Relaxed structures: P63/mmc Co(0001) on P63/mmc WS2(0001)

7 cells of Co(0001) on 4 of WS2(0001), with [1-540] along [11-20]; the film is strained by −2.9% and −2.9% in the plane and +3.2% along its normal. The learned potential PET-MAD placed the film on the substrate, for up to three pairs of terminations. DFT then relaxed up to 6 Å on each side of the interface, with the rest of the substrate held and the rest of the film rigid, and the same atoms of each slab alone.

The strained slab of P63/mmc Co(0001) alone (Co42), relaxed in r2SCAN+rVV10:
42
Lattice="6.3348 0 0 -3.1674 5.4861 0 0 0 24" pbc="T T F"
Co 5.023 0.199 6.972
Co 0.951 0.983 6.972
Co 3.213 1.766 6.972
Co -0.859 2.55 6.972
Co 1.403 3.334 6.972
Co 3.666 4.117 6.972
Co -0.407 4.901 6.972
Co 3.667 0.463 8.936
Co -0.406 1.247 8.936
Co 1.857 2.03 8.936
Co 4.119 2.814 8.936
Co 0.047 3.598 8.936
Co 2.309 4.382 8.936
Co -1.763 5.165 8.936
Co 5.017 0.193 11.029
Co 0.944 0.977 11.029
Co 3.207 1.761 11.029
Co -0.866 2.544 11.029
Co 1.397 3.328 11.029
Co 3.659 4.112 11.029
Co -0.413 4.896 11.029
Co 3.659 0.455 13.033
Co -0.414 1.239 13.033
Co 1.849 2.023 13.033
Co 4.111 2.806 13.033
Co 0.039 3.59 13.033
Co 2.301 4.374 13.033
Co -1.771 5.157 13.033
Co 5.016 0.194 15.098
Co 0.944 0.978 15.098
Co 3.206 1.761 15.098
Co -0.866 2.545 15.098
Co 1.396 3.329 15.098
Co 3.659 4.112 15.098
Co -0.414 4.896 15.098
Co 3.659 0.455 17.164
Co -0.414 1.239 17.164
Co 1.849 2.023 17.164
Co 4.111 2.806 17.164
Co 0.039 3.59 17.164
Co 2.301 4.374 17.164
Co -1.771 5.157 17.164
